Relaxed structures from a DFT study of interstitial Li at the intrinsic stacking fault on (111) in ZnTe (F-43m)

They can include metastable forms and reference structures, such as a clean host or a free molecule. Learned potentials proposed many of the starting structures, and made any amorphous part.

A guest at one site (LiTe96Zn96, charge +1), relaxed in r2SCAN:
193
Lattice="12.9704 -7.4884 0 0 14.9769 0 0 0 28.2747" pbc="T T T"
Te 6.486 -3.744 2.622
Te 10.812 -3.745 2.627
Te 0.001 0 2.624
Te 4.326 0 2.624
Te 8.647 -0.002 2.627
Te 2.163 3.743 2.622
Te 6.485 3.744 2.626
Te 10.811 3.744 2.622
Te 0.001 7.49 2.626
Te 4.326 7.49 2.627
Te 8.65 7.487 2.627
Te 2.163 11.231 2.624
Zn 8.648 -4.992 3.493
Zn 6.485 -1.251 3.499
Zn 2.164 -1.249 3.487
Zn 10.81 -1.248 3.5
Zn 0.004 2.496 3.498
Zn 4.323 2.495 3.498
Zn 8.649 2.496 3.493
Zn 2.163 6.239 3.493
Zn 6.487 6.24 3.5
Zn 10.812 6.238 3.499
Zn 0.001 9.986 3.499
Zn 4.326 9.987 3.499
Te 8.643 -4.99 6.147
Te 2.163 -1.249 6.148
Te 8.653 2.499 6.147
Te 2.163 6.234 6.147
Te 6.485 -1.252 6.157
Te 10.81 -1.248 6.155
Te 0.005 2.496 6.156
Te 4.321 2.496 6.156
Te 6.487 6.24 6.155
Te 10.812 6.237 6.157
Te 0 9.987 6.157
Te 4.327 9.987 6.157
Zn 10.807 -6.238 7.003
Zn 4.319 -2.493 7.02
Zn 8.651 -2.497 7.029
Zn 2.163 1.24 7.02
Zn 10.809 1.246 7.029
Zn 6.491 1.25 7.003
Zn 0.001 4.994 7.029
Zn 4.326 4.994 7.028
Zn 8.647 4.992 7.029
Zn 2.163 8.731 7.003
Zn 6.488 8.734 7.029
Zn 0.008 12.484 7.02
Te 10.763 -6.213 9.663
Te 4.314 -2.49 9.7
Te 8.639 -2.491 9.683
Te 2.163 1.235 9.699
Te 6.534 1.275 9.663
Te 10.82 1.253 9.683
Te 0.002 4.981 9.683
Te 4.325 4.981 9.682
Te 8.658 4.997 9.683
Te 2.163 8.681 9.663
Te 6.477 8.742 9.683
Te 0.013 12.487 9.699
Zn 12.878 -7.434 10.536
Zn 4.419 0.054 10.537
Zn 2.163 11.123 10.537
Zn 6.493 -3.748 10.591
Zn 10.802 -3.724 10.578
Zn 8.671 -0.004 10.578
Zn 12.958 -0.018 10.578
Zn 10.804 3.74 10.591
Zn 2.163 3.751 10.591
Zn 6.495 3.764 10.578
Zn 4.339 7.471 10.578
Zn 8.627 7.485 10.578
Li 2.163 -1.248 11.715
Te 12.962 -7.484 13.233
Te 6.494 -3.749 13.24
Te 10.812 -3.736 13.231
Te 4.334 0.005 13.233
Te 8.655 -0.006 13.231
Te 12.964 -0.003 13.231
Te 10.803 3.739 13.24
Te 2.163 3.752 13.239
Te 6.485 3.752 13.231
Te 4.333 7.485 13.231
Te 8.642 7.482 13.231
Te 2.163 11.222 13.233
Zn 8.65 -2.497 14.146
Zn 10.809 1.246 14.146
Zn 0 4.993 14.146
Zn 4.326 4.993 14.146
Zn 8.646 4.992 14.146
Zn 6.487 8.734 14.146
Zn 10.754 -6.209 14.15
Zn 4.351 -2.511 14.156
Zn 2.163 1.277 14.155
Zn 6.542 1.28 14.15
Zn 12.946 4.977 14.156
Zn 2.163 8.672 14.15
Te 10.812 -6.242 16.786
Te 4.326 -2.497 16.79
Te 8.649 -2.497 16.788
Te 2.163 1.248 16.789
Te 6.486 1.247 16.786
Te 10.81 1.247 16.788
Te 0.002 4.993 16.788
Te 4.325 4.993 16.788
Te 8.648 4.992 16.788
Te 2.163 8.738 16.786
Te 6.488 8.736 16.788
Te 0.001 12.48 16.79
Zn 6.492 -3.747 17.682
Zn 10.811 -3.742 17.681
Zn 0.002 -0.001 17.68
Zn 4.325 -0.001 17.681
Zn 8.65 -0.002 17.681
Zn 2.164 3.749 17.682
Zn 6.486 3.746 17.681
Zn 10.806 3.741 17.682
Zn 0 7.488 17.681
Zn 4.328 7.488 17.681
Zn 8.647 7.486 17.681
Zn 2.163 11.233 17.681
Te 6.486 -3.745 20.319
Te 10.81 -3.745 20.317
Te 0.001 0 20.316
Te 4.326 0 20.316
Te 8.648 0 20.318
Te 2.163 3.743 20.318
Te 6.487 3.743 20.317
Te 10.811 3.744 20.318
Te 0.002 7.488 20.317
Te 4.324 7.488 20.317
Te 8.649 7.489 20.317
Te 2.163 11.231 20.316
Zn 8.648 -4.993 21.203
Zn 2.163 -1.249 21.199
Zn 6.488 -1.249 21.203
Zn 10.81 -1.249 21.201
Zn 0.001 2.496 21.202
Zn 4.325 2.497 21.202
Zn 8.649 2.496 21.203
Zn 2.163 6.24 21.203
Zn 6.487 6.24 21.201
Zn 10.809 6.24 21.203
Zn 0.001 9.983 21.203
Zn 4.326 9.983 21.203
Te 8.648 -4.993 23.845
Te 2.163 -1.249 23.842
Te 6.487 -1.248 23.845
Te 10.81 -1.249 23.843
Te 0.001 2.496 23.844
Te 4.325 2.496 23.844
Te 8.649 2.496 23.845
Te 2.163 6.24 23.845
Te 6.487 6.24 23.843
Te 10.81 6.24 23.845
Te 0.002 9.984 23.845
Te 4.325 9.984 23.845
Zn 10.81 -6.241 24.725
Zn 4.325 -2.496 24.724
Zn 8.649 -2.496 24.725
Zn 2.163 1.247 24.723
Zn 6.487 1.248 24.725
Zn 10.81 1.247 24.725
Zn 0.001 4.992 24.725
Zn 4.326 4.992 24.725
Zn 8.648 4.992 24.725
Zn 2.163 8.736 24.725
Zn 6.487 8.736 24.725
Zn 0.002 12.48 24.724
Te 10.81 -6.241 27.372
Te 4.325 -2.496 27.37
Te 8.649 -2.497 27.372
Te 2.163 1.247 27.37
Te 6.487 1.248 27.372
Te 10.81 1.247 27.372
Te 0.001 4.993 27.372
Te 4.325 4.993 27.372
Te 8.648 4.992 27.372
Te 2.163 8.736 27.372
Te 6.488 8.736 27.372
Te 0.002 12.481 27.37
Zn 6.487 -3.744 28.245
Zn 10.811 -3.745 28.249
Zn 0.001 0 28.246
Zn 4.326 0 28.246
Zn 8.648 -0.001 28.249
Zn 2.164 3.743 28.245
Zn 6.486 3.744 28.249
Zn 10.811 3.744 28.245
Zn 0.001 7.489 28.249
Zn 4.326 7.489 28.249
Zn 8.649 7.487 28.249
Zn 2.163 11.232 28.246

A guest at one site (LiTe96Zn96, charge +1), relaxed in r2SCAN:
193
Lattice="12.9704 -7.4884 0 0 14.9769 0 0 0 28.2747" pbc="T T T"
Te 10.813 -3.747 2.627
Te 4.328 -0.003 2.625
Te 8.654 -0.004 2.629
Te 2.167 3.741 2.627
Te 6.489 3.739 2.629
Te 10.813 3.742 2.629
Te 0.005 7.484 2.625
Te 4.327 7.485 2.629
Te 8.652 7.485 2.625
Te 2.167 11.231 2.629
Te 6.491 11.228 2.629
Te 0.005 14.972 2.627
Zn 6.489 -1.251 3.496
Zn 10.816 -1.252 3.502
Zn 2.168 -1.249 3.501
Zn 0.005 2.493 3.49
Zn 4.327 2.49 3.501
Zn 8.652 2.493 3.503
Zn 2.164 6.237 3.501
Zn 6.491 6.237 3.496
Zn 10.813 6.239 3.501
Zn 0.005 9.98 3.496
Zn 4.328 9.981 3.503
Zn 8.653 9.979 3.502
Te 10.817 -1.252 6.16
Te 2.168 -1.248 6.16
Te 6.485 -1.249 6.15
Te 0.005 2.493 6.15
Te 4.326 2.49 6.159
Te 8.652 2.493 6.158
Te 2.163 6.237 6.16
Te 6.495 6.24 6.15
Te 10.812 6.24 6.16
Te 0.005 9.975 6.15
Te 4.328 9.981 6.158
Te 8.653 9.978 6.16
Zn 10.82 -6.24 7.023
Zn 4.33 -2.501 7.032
Zn 8.648 -2.497 7.006
Zn 2.16 1.249 7.023
Zn 6.492 1.244 7.032
Zn 10.813 1.247 7.032
Zn 0.005 4.981 7.023
Zn 4.332 4.991 7.006
Zn 8.65 4.987 7.032
Zn 2.167 8.735 7.032
Zn 6.488 8.733 7.032
Zn 0.005 12.473 7.006
Te 10.824 -6.238 9.702
Te 4.319 -2.494 9.686
Te 8.605 -2.472 9.666
Te 6.48 1.25 9.686
Te 10.814 1.234 9.686
Te 2.155 1.251 9.702
Te 0.005 4.976 9.702
Te 4.376 5.016 9.666
Te 8.661 4.995 9.686
Te 2.166 8.722 9.686
Te 6.5 8.738 9.686
Te 0.005 12.423 9.666
Zn 10.719 -3.693 10.54
Zn 2.261 3.795 10.54
Zn 0.005 14.865 10.54
Zn 4.335 -0.007 10.594
Zn 8.644 0.017 10.581
Zn 6.512 3.738 10.581
Zn 10.8 3.723 10.581
Zn 0.005 7.493 10.594
Zn 4.336 7.505 10.581
Zn 8.645 7.481 10.594
Zn 2.18 11.212 10.581
Zn 6.468 11.226 10.581
Li 0.005 2.493 11.714
Te 10.804 -3.743 13.236
Te 4.336 -0.008 13.242
Te 8.654 0.005 13.234
Te 2.176 3.746 13.236
Te 6.496 3.734 13.234
Te 10.805 3.738 13.234
Te 0.005 7.494 13.243
Te 4.326 7.493 13.234
Te 8.644 7.48 13.242
Te 2.175 11.226 13.234
Te 6.484 11.223 13.234
Te 0.005 14.963 13.236
Zn 6.492 1.244 14.149
Zn 10.812 1.246 14.149
Zn 8.651 4.987 14.149
Zn 2.167 8.735 14.149
Zn 6.487 8.733 14.149
Zn 4.329 12.475 14.149
Zn 8.596 -2.468 14.153
Zn 2.192 1.23 14.158
Zn 0.005 5.018 14.158
Zn 4.384 5.021 14.153
Zn 10.788 8.718 14.158
Zn 0.005 12.412 14.153
Te 4.329 -2.5 16.791
Te 8.653 -2.5 16.788
Te 2.167 1.244 16.792
Te 6.491 1.244 16.791
Te 10.813 1.245 16.791
Te 0.005 4.99 16.792
Te 4.327 4.988 16.788
Te 8.651 4.988 16.791
Te 2.167 8.734 16.791
Te 6.489 8.733 16.791
Te 10.813 8.732 16.792
Te 0.005 12.479 16.788
Zn 10.814 -3.748 17.683
Zn 0.005 -0.003 17.683
Zn 4.333 -0.006 17.685
Zn 8.653 -0.001 17.684
Zn 2.166 3.741 17.683
Zn 6.492 3.739 17.684
Zn 10.811 3.74 17.684
Zn 0.005 7.491 17.685
Zn 4.327 7.487 17.684
Zn 8.647 7.482 17.685
Zn 2.169 11.229 17.684
Zn 6.489 11.228 17.684
Te 6.491 -3.747 20.32
Te 10.813 -3.748 20.319
Te 4.328 -0.003 20.321
Te 8.652 -0.004 20.32
Te 2.168 3.741 20.319
Te 6.49 3.741 20.32
Te 10.814 3.741 20.32
Te 0.005 7.484 20.321
Te 4.329 7.484 20.32
Te 8.652 7.485 20.321
Te 2.166 11.229 20.32
Te 0.005 14.972 20.319
Zn 8.651 -4.996 21.205
Zn 2.167 -1.253 21.205
Zn 6.49 -1.252 21.205
Zn 10.813 -1.251 21.205
Zn 0.005 2.492 21.202
Zn 4.329 2.493 21.205
Zn 8.652 2.492 21.203
Zn 2.167 6.238 21.205
Zn 6.491 6.237 21.205
Zn 10.813 6.236 21.205
Zn 0.005 9.981 21.205
Zn 4.329 9.981 21.204
Te 8.652 -4.996 23.847
Te 2.166 -1.252 23.847
Te 6.49 -1.252 23.848
Te 10.813 -1.252 23.847
Te 0.005 2.492 23.844
Te 4.329 2.493 23.847
Te 8.652 2.492 23.846
Te 2.167 6.237 23.847
Te 6.49 6.237 23.848
Te 10.814 6.237 23.847
Te 0.005 9.981 23.848
Te 4.329 9.981 23.846
Zn 10.814 -6.244 24.726
Zn 4.329 -2.5 24.728
Zn 8.652 -2.5 24.728
Zn 2.166 1.245 24.726
Zn 6.491 1.245 24.728
Zn 10.813 1.245 24.728
Zn 0.005 4.988 24.726
Zn 4.329 4.989 24.728
Zn 8.652 4.988 24.728
Zn 2.167 8.733 24.728
Zn 6.49 8.733 24.728
Zn 0.005 12.477 24.728
Te 10.814 -6.244 27.373
Te 4.329 -2.5 27.375
Te 8.651 -2.5 27.375
Te 2.166 1.245 27.373
Te 6.491 1.244 27.375
Te 10.813 1.245 27.375
Te 0.005 4.988 27.373
Te 4.329 4.989 27.375
Te 8.651 4.988 27.375
Te 2.167 8.734 27.375
Te 6.489 8.733 27.375
Te 0.005 12.477 27.375
Zn 10.813 -3.748 28.249
Zn 0.005 -0.004 28.249
Zn 4.328 -0.003 28.248
Zn 2.167 3.741 28.249
Zn 0.005 7.484 28.248
Zn 8.652 7.485 28.248
Zn 6.491 -3.749 28.252
Zn 8.653 -0.004 28.252
Zn 6.49 3.74 28.252
Zn 10.813 3.741 28.252
Zn 4.328 7.485 28.252
Zn 2.167 11.23 28.252

A guest at one site (LiTe96Zn96, charge +1), relaxed in r2SCAN:
193
Lattice="12.9704 -7.4884 0 0 14.9769 0 0 0 28.2747" pbc="T T T"
Li 2.161 1.248 1.745
Te 10.799 -3.739 2.627
Te 4.366 -0.025 2.648
Te 8.658 0.005 2.625
Te 12.959 0.008 2.625
Te 6.494 3.75 2.627
Te 10.807 3.731 2.624
Te 2.161 3.794 2.649
Te 4.334 7.496 2.625
Te 8.634 7.494 2.624
Te 12.927 7.463 2.648
Te 2.161 11.222 2.627
Te 6.486 11.219 2.625
Zn 10.81 -1.248 3.533
Zn 8.645 2.494 3.532
Zn 12.969 2.498 3.532
Zn 6.482 6.241 3.532
Zn 4.324 9.987 3.532
Zn 8.648 9.982 3.532
Zn 12.932 -4.97 3.552
Zn 6.583 -1.305 3.564
Zn 4.361 2.518 3.553
Zn 10.71 6.184 3.563
Zn 2.161 6.354 3.564
Zn 2.162 13.685 3.552
Te 8.644 -4.991 6.168
Te 2.161 -1.248 6.177
Te 6.485 -1.248 6.183
Te 10.805 -1.246 6.169
Te -0.001 2.497 6.177
Te 4.324 2.497 6.177
Te 8.649 2.498 6.168
Te 2.161 6.241 6.183
Te 6.487 6.242 6.168
Te 10.808 6.241 6.182
Te -0.001 9.982 6.168
Te 4.323 9.982 6.168
Zn 10.8 -6.234 7.062
Zn 8.651 -2.499 7.065
Zn 12.961 -2.491 7.062
Zn 2.162 1.249 7.063
Zn 10.808 1.249 7.06
Zn 6.494 1.254 7.062
Zn 4.332 4.997 7.062
Zn 8.642 4.99 7.065
Zn 2.161 8.743 7.065
Zn 6.485 8.737 7.06
Zn 0 12.471 7.061
Zn 4.323 12.471 7.062
Te 10.808 -6.24 9.698
Te 4.323 -2.496 9.698
Te 8.647 -2.496 9.7
Te 2.161 1.249 9.698
Te 6.485 1.249 9.698
Te 10.808 1.249 9.697
Te -0.001 4.993 9.698
Te 4.323 4.993 9.698
Te 8.646 4.993 9.7
Te 2.161 8.737 9.7
Te 6.485 8.737 9.697
Te 0 12.481 9.697
Zn 12.969 -7.488 10.587
Zn 6.485 -3.745 10.588
Zn 10.808 -3.744 10.589
Zn 4.324 0 10.587
Zn 8.647 0.001 10.588
Zn 12.969 0.001 10.588
Zn 2.161 3.746 10.588
Zn 6.485 3.745 10.589
Zn 10.808 3.744 10.588
Zn 4.324 7.49 10.588
Zn 8.645 7.489 10.588
Zn 2.161 11.233 10.589
Te 6.484 -3.744 13.237
Te 10.808 -3.744 13.238
Te -0.001 0 13.237
Te 4.322 0 13.237
Te 8.646 0.001 13.237
Te 2.161 3.744 13.237
Te 6.484 3.744 13.238
Te 10.808 3.744 13.237
Te -0.001 7.488 13.238
Te 4.323 7.488 13.238
Te 8.646 7.489 13.237
Te 2.161 11.233 13.238
Zn 10.808 -6.24 14.128
Zn 4.323 -2.496 14.127
Zn 8.646 -2.496 14.127
Zn 2.161 1.248 14.127
Zn 6.484 1.248 14.128
Zn 10.808 1.248 14.128
Zn -0.001 4.992 14.128
Zn 4.322 4.992 14.128
Zn 8.646 4.993 14.127
Zn 2.161 8.736 14.127
Zn 6.484 8.737 14.128
Zn -0.001 12.481 14.127
Te 10.808 -6.24 16.781
Te 4.323 -2.496 16.78
Te 8.646 -2.496 16.78
Te 2.161 1.248 16.781
Te 6.485 1.248 16.781
Te 10.808 1.248 16.781
Te -0.001 4.992 16.781
Te 4.323 4.993 16.781
Te 8.647 4.993 16.78
Te 2.161 8.736 16.78
Te 6.484 8.737 16.781
Te -0.001 12.481 16.78
Zn 6.485 -3.744 17.661
Zn 10.807 -3.744 17.66
Zn -0.001 0 17.66
Zn 4.323 0 17.66
Zn 8.647 0 17.661
Zn 2.161 3.744 17.661
Zn 6.485 3.745 17.66
Zn 10.808 3.744 17.661
Zn -0.001 7.489 17.662
Zn 4.323 7.489 17.662
Zn 8.646 7.489 17.661
Zn 2.161 11.232 17.659
Te 12.969 -7.489 20.309
Te 6.484 -3.745 20.309
Te 10.805 -3.743 20.308
Te 4.323 0 20.31
Te 8.647 0 20.309
Te 2.161 3.745 20.31
Te 6.487 3.746 20.308
Te 10.808 3.744 20.309
Te -0.001 7.489 20.31
Te 4.323 7.489 20.31
Te 8.645 7.488 20.309
Te 2.161 11.23 20.307
Zn 12.966 -4.991 21.174
Zn 6.486 -1.249 21.182
Zn 10.808 -1.247 21.184
Zn 4.326 2.498 21.174
Zn 8.647 2.495 21.183
Zn 12.969 2.496 21.183
Zn 2.161 6.242 21.182
Zn 6.484 6.241 21.184
Zn 10.806 6.239 21.181
Zn 4.323 9.985 21.183
Zn 8.645 9.984 21.183
Zn 2.161 13.725 21.173
Te 12.955 -4.985 23.833
Te 6.488 -1.25 23.836
Te 10.807 -1.247 23.837
Te 4.337 2.504 23.833
Te 8.648 2.496 23.837
Te 12.969 2.495 23.837
Te 2.161 6.244 23.837
Te 6.485 6.241 23.837
Te 10.804 6.238 23.836
Te 4.323 9.984 23.837
Te 8.645 9.984 23.837
Te 2.161 13.713 23.832
Zn 2.161 1.248 24.592
Zn 4.333 -2.5 24.71
Zn 8.65 -2.498 24.713
Zn 6.493 1.241 24.71
Zn 10.808 1.248 24.714
Zn 0.001 5.003 24.71
Zn 4.321 5.003 24.71
Zn 8.643 4.99 24.713
Zn 12.959 4.989 24.71
Zn 2.161 8.741 24.713
Zn 6.484 8.736 24.714
Zn 10.799 8.729 24.71
Te 2.161 1.248 27.319
Te 8.647 -2.497 27.367
Te 12.96 -2.49 27.367
Te 10.808 1.248 27.368
Te 6.495 1.253 27.366
Te 4.332 4.999 27.366
Te 8.645 4.991 27.367
Te 12.969 4.981 27.366
Te 2.161 8.738 27.367
Te 6.484 8.736 27.368
Te 10.798 8.741 27.366
Te 4.324 12.469 27.366
Zn 6.493 -3.747 28.248
Zn 4.362 -0.023 28.223
Zn 8.653 -0.006 28.248
Zn 10.8 3.742 28.248
Zn 2.161 3.79 28.224
Zn 0.001 7.497 28.248
Zn 4.321 7.497 28.248
Zn 8.64 7.482 28.248
Zn 12.931 7.466 28.223
Zn 10.804 -3.742 28.253
Zn 6.489 3.747 28.253
Zn 2.161 11.228 28.253

A guest at one site (LiTe96Zn96, charge +1), relaxed in r2SCAN:
193
Lattice="12.9704 -7.4884 0 0 14.9769 0 0 0 28.2747" pbc="T T T"
Zn 8.659 -0.007 -0.001
Zn 4.323 7.503 -0.001
Zn 12.958 7.481 -0.001
Li 4.322 2.495 0.871
Te 6.485 -3.742 2.633
Te 10.81 -3.745 2.633
Te 4.323 0.007 2.625
Te 8.656 -0.006 2.635
Te 2.167 3.74 2.626
Te 6.478 3.74 2.626
Te 10.806 3.743 2.633
Te 0.002 7.487 2.633
Te 4.323 7.499 2.635
Te 8.645 7.487 2.633
Te 12.96 7.483 2.635
Te 2.161 11.235 2.633
Zn 8.647 -4.992 3.529
Zn 12.955 -5.01 3.525
Zn 6.507 -1.252 3.525
Zn 10.819 -1.254 3.531
Zn 8.662 2.479 3.526
Zn 10.798 6.234 3.531
Zn 2.169 6.262 3.525
Zn 6.478 6.262 3.526
Zn 0 9.985 3.529
Zn 4.323 9.997 3.531
Zn 2.139 13.725 3.525
Zn 4.323 2.496 3.65
Te 8.647 -4.992 6.166
Te 2.164 -1.25 6.162
Te 6.482 -1.25 6.162
Te 10.807 -1.248 6.167
Te 0 2.499 6.162
Te 4.323 2.496 6.232
Te 8.646 2.499 6.162
Te 2.159 6.239 6.162
Te 6.487 6.239 6.162
Te 10.809 6.241 6.167
Te 0 9.984 6.166
Te 4.323 9.984 6.167
Zn 10.807 -6.24 7.053
Zn 8.647 -2.498 7.053
Zn 12.967 -2.494 7.057
Zn 2.138 1.234 7.069
Zn 6.509 1.234 7.069
Zn 10.81 1.248 7.053
Zn 4.323 5.019 7.069
Zn 8.65 4.994 7.057
Zn 2.161 8.738 7.053
Zn 6.486 8.738 7.053
Zn -0.001 12.479 7.053
Zn 4.323 12.477 7.057
Te 10.809 -6.24 9.692
Te 4.323 -2.497 9.694
Te 8.646 -2.496 9.692
Te 2.158 1.246 9.703
Te 6.488 1.246 9.703
Te 10.808 1.248 9.692
Te -0.001 4.993 9.694
Te 4.323 4.996 9.703
Te 8.647 4.992 9.694
Te 2.161 8.736 9.692
Te 6.485 8.736 9.692
Te 0 12.481 9.692
Zn 6.486 -3.745 10.582
Zn 10.807 -3.745 10.582
Zn 4.323 -0.003 10.586
Zn 8.651 -0.003 10.588
Zn 2.159 3.746 10.586
Zn 6.487 3.746 10.586
Zn 10.81 3.744 10.582
Zn -0.001 7.49 10.582
Zn 4.323 7.494 10.588
Zn 8.647 7.49 10.582
Zn 12.965 7.486 10.588
Zn 2.161 11.232 10.582
Te 6.485 -3.744 13.234
Te 10.808 -3.745 13.234
Te 4.323 -0.001 13.236
Te 8.648 -0.001 13.238
Te 2.161 3.744 13.237
Te 6.485 3.744 13.237
Te 10.808 3.744 13.234
Te 0 7.489 13.234
Te 4.323 7.49 13.238
Te 8.646 7.489 13.234
Te 12.969 7.488 13.238
Te 2.161 11.232 13.234
Zn 10.807 -6.24 14.126
Zn 8.647 -2.498 14.126
Zn 12.969 -2.496 14.125
Zn 2.161 1.248 14.125
Zn 6.485 1.248 14.125
Zn 10.809 1.248 14.126
Zn 4.323 4.992 14.125
Zn 8.648 4.993 14.125
Zn 2.16 8.737 14.126
Zn 6.486 8.737 14.126
Zn -0.001 12.479 14.126
Zn 4.323 12.479 14.125
Te 10.808 -6.24 16.78
Te 4.323 -2.497 16.779
Te 8.647 -2.497 16.78
Te 2.162 1.248 16.779
Te 6.485 1.248 16.779
Te 10.809 1.248 16.78
Te -0.001 4.993 16.78
Te 4.323 4.992 16.78
Te 8.648 4.993 16.78
Te 2.161 8.737 16.78
Te 6.485 8.737 16.78
Te -0.001 12.48 16.78
Zn 6.486 -3.743 17.661
Zn 10.809 -3.745 17.662
Zn 0 0 17.658
Zn 4.323 -0.001 17.658
Zn 8.647 0 17.657
Zn 2.161 3.745 17.658
Zn 6.486 3.745 17.658
Zn 10.808 3.744 17.662
Zn 0.001 7.489 17.662
Zn 4.323 7.488 17.658
Zn 8.646 7.488 17.662
Zn 2.161 11.234 17.662
Te 6.485 -3.743 20.312
Te 10.809 -3.745 20.312
Te 0 0 20.307
Te 4.323 -0.002 20.308
Te 8.646 0 20.307
Te 2.16 3.745 20.309
Te 6.486 3.745 20.309
Te 10.808 3.743 20.312
Te 0.001 7.488 20.312
Te 4.323 7.488 20.307
Te 8.645 7.488 20.312
Te 2.161 11.234 20.312
Zn 8.647 -4.992 21.184
Zn 2.16 -1.246 21.183
Zn 6.486 -1.246 21.183
Zn 10.808 -1.248 21.179
Zn 0.001 2.494 21.183
Zn 4.323 2.496 21.168
Zn 8.646 2.494 21.183
Zn 2.164 6.24 21.183
Zn 6.483 6.24 21.183
Zn 10.809 6.241 21.179
Zn 0 9.985 21.184
Zn 4.323 9.983 21.179
Te 8.647 -4.992 23.84
Te 2.16 -1.246 23.841
Te 6.487 -1.246 23.841
Te 10.803 -1.245 23.833
Te 0.001 2.493 23.841
Te 4.323 2.496 23.828
Te 8.646 2.493 23.841
Te 2.164 6.241 23.841
Te 6.482 6.241 23.841
Te 10.814 6.243 23.833
Te 0 9.985 23.84
Te 4.323 9.978 23.833
Zn 8.648 -2.499 24.715
Zn 12.966 -2.494 24.687
Zn 10.812 1.248 24.715
Zn 2.168 1.252 24.699
Zn 6.479 1.252 24.698
Zn 4.323 4.985 24.699
Zn 8.651 4.995 24.688
Zn 12.968 4.99 24.715
Zn 2.16 8.739 24.715
Zn 6.486 8.739 24.715
Zn 10.806 8.736 24.715
Zn 4.323 12.476 24.687
Te 12.916 -2.465 27.348
Te 8.7 5.023 27.348
Te 4.323 12.418 27.348
Te 10.817 -6.234 27.369
Te 8.637 -2.492 27.369
Te 2.169 1.253 27.378
Te 6.477 1.252 27.378
Te 10.8 1.254 27.369
Te 4.323 4.983 27.378
Te 2.16 8.726 27.369
Te 6.486 8.726 27.369
Te 0.009 12.485 27.369
Zn 4.323 -0.123 28.215
Zn 2.055 3.806 28.216
Zn 6.591 3.805 28.216
Zn 10.784 -3.749 28.268
Zn 12.962 0.023 28.268
Zn 10.833 3.739 28.268
Zn 8.654 7.512 28.268
Zn 2.145 11.214 28.268
Zn 6.501 11.214 28.268
